Relaxed point defects in WMo3Se8 (P63/mmc)

Each is one defect in a periodic cell, named by the atoms that it adds and removes. Nearby atoms may have rearranged, and its site needn't be the most stable one. Unless it was free, the lattice is the bulk crystal's, which may come from another functional.

One Se vacancy (Mo18Se47W6), relaxed in r2SCAN+rVV10:
71
Lattice="-9.9145 -5.7241 0 9.9145 -5.7241 0 0 0 13.1063" pbc="T T T"
Se 0 -9.543 1.596
Se -4.96 -6.679 1.601
Se -1.655 -6.677 1.596
Se 1.655 -6.677 1.596
Se 4.96 -6.679 1.601
Se -6.608 -3.817 1.596
Se -3.306 -3.814 1.601
Se 0 -3.814 1.596
Se 3.306 -3.814 1.601
Se 6.608 -3.817 1.596
Se -1.654 -0.956 1.601
Se 1.654 -0.956 1.601
W 0 -7.632 3.248
Mo -3.304 -7.638 3.257
Mo 3.304 -7.638 3.257
Mo -8.257 -4.766 3.257
Mo -4.962 -4.767 3.261
Mo -1.647 -4.768 3.257
Mo 1.647 -4.768 3.257
Mo 4.962 -4.767 3.261
Mo 8.257 -4.766 3.257
W -3.305 -1.908 3.262
Mo 0 -1.914 3.261
W 3.305 -1.908 3.262
Se -3.303 -9.539 4.92
Se 0 -9.532 4.912
Se 3.303 -9.539 4.92
Se -8.262 -6.676 4.918
Se -4.956 -6.68 4.918
Se -1.646 -6.682 4.912
Se 1.646 -6.682 4.912
Se 4.956 -6.68 4.918
Se 8.262 -6.676 4.918
Se -3.303 -3.817 4.918
Se 0 -3.819 4.92
Se 3.303 -3.817 4.918
Se -4.979 -4.757 8.136
Se 4.979 -4.757 8.136
Se -3.305 -1.908 8.119
Se 0 -1.934 8.136
Se 3.305 -1.908 8.119
Se -1.604 -10.417 8.153
Se 1.604 -10.417 8.153
Se -3.214 -7.629 8.153
Se 3.214 -7.629 8.153
Se -1.61 -4.851 8.153
Se 1.61 -4.851 8.153
W -3.273 -9.522 9.804
W 3.273 -9.522 9.804
Mo -8.262 -6.673 9.78
Mo -4.952 -6.681 9.78
Mo 4.952 -6.681 9.78
Mo 8.262 -6.673 9.78
W 0 -3.853 9.804
Mo -3.3 -3.819 9.78
Mo 3.3 -3.819 9.78
Mo 0 -9.447 9.852
Mo -1.572 -6.725 9.852
Mo 1.572 -6.725 9.852
Se -4.962 -4.767 11.435
Se 4.962 -4.767 11.435
Se -3.305 -1.908 11.435
Se 0 -1.913 11.435
Se 3.305 -1.908 11.435
Se -1.628 -10.491 11.463
Se 1.628 -10.491 11.463
Se -3.29 -7.613 11.463
Se 3.29 -7.613 11.463
Se -1.661 -4.793 11.463
Se 1.661 -4.793 11.463
Se 0 -7.632 11.556
